Relaxed crystal structures

RbZrS2F (P21/m), relaxed in r2SCAN+rVV10:
{"group": "P2_1/m", "cell": {"a": 7.805, "b": 3.754, "c": 8.766, "beta": 108.42}, "sites": [["Rb", "2e", 0.199, 0.25, 0.2992], ["Zr", "2e", 0.3324, 0.25, 0.8222], ["S", "2e", 0.6518, 0.25, 0.3638], ["S", "2e", 0.6789, 0.25, 0.9697], ["F", "2e", 0.0631, 0.25, 0.759]]}

Rb2ZrS2F2 (C2/m), relaxed in r2SCAN+rVV10:
{"group": "C2/m", "cell": {"a": 13.058, "b": 3.747, "c": 7.528, "beta": 119.32}, "sites": [["Zr", "2a", 0, 0, 0], ["S", "4i", 0.0475, 0.5, 0.2647], ["F", "4i", 0.1698, 0, 0.0604], ["Rb", "4i", 0.328, 0.5, 0.3083]]}

RbZrSF3 (Pmma), relaxed in r2SCAN+rVV10:
{"group": "Pmma", "cell": {"a": 9.261, "b": 4.191, "c": 6.489}, "sites": [["Zr", "2a", 0, 0, 0], ["F", "2b", 0, 0.5, 0], ["S", "2e", 0.25, 0, 0.8491], ["F", "4i", 0.0797, 0, 0.2857], ["Rb", "2f", 0.25, 0.5, 0.445]]}

ZrSF2 (C2/m), relaxed in r2SCAN+rVV10:
{"group": "C2/m", "cell": {"a": 13.452, "b": 3.632, "c": 5.554, "beta": 99.56}, "sites": [["Zr", "4i", 0.1256, 0, 0.938], ["S", "4i", 0.2124, 0.5, 0.2353], ["F", "4i", 0.0968, 0.5, 0.7442], ["F", "4i", 0.0304, 0, 0.213]]}

Rb2ZrSF4 (Immm), relaxed in r2SCAN+rVV10:
{"group": "Immm", "cell": {"a": 5.02, "b": 5.738, "c": 11.669}, "sites": [["Rb", "4i", 0, 0, 0.3355], ["Zr", "2a", 0, 0, 0], ["S", "2b", 0, 0.5, 0.5], ["F", "8l", 0, 0.2448, 0.1254]]}

RbZrSF3 (Pmma), relaxed in r2SCAN+rVV10:
{"group": "Pmma", "cell": {"a": 6.678, "b": 4.965, "c": 6.67}, "sites": [["Rb", "2e", 0.25, 0, 0.1351], ["Zr", "2f", 0.25, 0.5, 0.6079], ["S", "2e", 0.25, 0, 0.625], ["F", "2f", 0.25, 0.5, 0.9056], ["F", "4j", 0.0664, 0.5, 0.3358]]}
